Relaxed structures: I4/mmm TiAl3(001) on P4/nmm SnO(001)

1 cell of TiAl3(001) on 1 of SnO(001), with [010] along [100]; the film is strained by −0.5% and −0.5% in the plane and +0.2% along its normal. The learned potential PET-MAD placed the film on the substrate, for up to three pairs of terminations. DFT then relaxed up to 6 Å on each side of the interface, with the rest of the substrate held and the rest of the film rigid, and the same atoms of each slab alone.

The interface (9 Al, 10 O, 10 Sn and 3 Ti atoms), relaxed in r2SCAN+rVV10:
32
Lattice="3.7972 0 0 0 3.7972 0 0 0 48" pbc="T T F"
Sn 3.792 1.901 6.543
O 3.792 0.004 7.705
O 1.893 1.902 7.705
Sn 1.894 0.003 8.857
Sn 0 1.899 11.448
O 0 0 12.6
O 1.899 1.899 12.6
Sn 1.899 0 13.752
Sn 0 1.899 16.219
O 0 0 17.371
O 1.899 1.899 17.371
Sn 1.899 0 18.523
Sn 0 1.899 20.99
O 0 0 22.142
O 1.899 1.899 22.142
Sn 1.899 0 23.293
Sn 0.004 1.888 25.838
O 1.903 1.887 26.985
O 0.004 3.787 26.985
Sn 1.903 3.786 28.137
Al 0.007 1.877 30.728
Ti 1.905 3.776 30.865
Al 1.905 1.876 32.947
Al 0.007 3.775 32.946
Ti 0.007 1.876 35.113
Al 1.905 3.775 35.073
Al 1.904 1.875 37.232
Al 0.007 3.775 37.232
Al 0.007 1.876 39.324
Ti 1.907 3.774 39.38
Al 1.906 1.877 41.428
Al 0.005 3.777 41.429

The strained slab of I4/mmm TiAl3(001) alone (9 Al and 3 Ti atoms), relaxed in r2SCAN+rVV10:
12
Lattice="3.7972 0 0 0 3.7972 0 0 0 24" pbc="T T F"
Al 0.005 1.869 6.647
Ti 1.903 3.767 6.754
Al 1.903 1.869 8.828
Al 0.005 3.768 8.828
Ti 0.005 1.869 11.006
Al 1.904 3.767 10.966
Al 1.902 1.869 13.128
Al 0.005 3.768 13.128
Al 0.006 1.869 15.22
Ti 1.906 3.767 15.277
Al 1.904 1.87 17.325
Al 0.004 3.77 17.325

The interface (9 Al, 10 O, 10 Sn and 3 Ti atoms), relaxed in r2SCAN+rVV10:
32
Lattice="3.7972 0 0 0 3.7972 0 0 0 48" pbc="T T F"
Sn 3.792 1.901 6.585
O 3.792 0.004 7.746
O 1.893 1.902 7.747
Sn 1.894 0.003 8.899
Sn 0 1.899 11.49
O 0 0 12.642
O 1.899 1.899 12.642
Sn 1.899 0 13.793
Sn 0 1.899 16.261
O 0 0 17.413
O 1.899 1.899 17.413
Sn 1.899 0 18.564
Sn 0 1.899 21.032
O 0 0 22.183
O 1.899 1.899 22.183
Sn 1.899 0 23.335
Sn 0.069 2.1 25.857
O 0.072 0.196 26.994
O 1.967 2.11 27.012
Sn 1.992 0.252 28.159
Al 3.558 1.169 30.698
Al 1.647 3.037 30.76
Ti 1.666 1.146 32.748
Al 3.562 3.05 32.823
Al 3.569 1.163 34.924
Al 1.67 3.063 34.925
Al 1.668 1.172 37.113
Ti 3.568 3.07 37.05
Al 3.566 1.172 39.254
Al 1.667 3.071 39.255
Ti 1.666 1.169 41.307
Al 3.565 3.068 41.407

The strained slab of I4/mmm TiAl3(001) alone (9 Al and 3 Ti atoms), relaxed in r2SCAN+rVV10:
12
Lattice="3.7972 0 0 0 3.7972 0 0 0 24" pbc="T T F"
Al 3.723 1.778 6.689
Al 1.825 3.677 6.689
Ti 1.824 1.778 8.692
Al 3.723 3.677 8.787
Al 3.723 1.778 10.854
Al 1.824 3.676 10.854
Al 1.823 1.778 13.031
Ti 3.723 3.676 12.968
Al 3.721 1.778 15.172
Al 1.823 3.677 15.173
Ti 1.821 1.775 17.225
Al 3.721 3.674 17.326
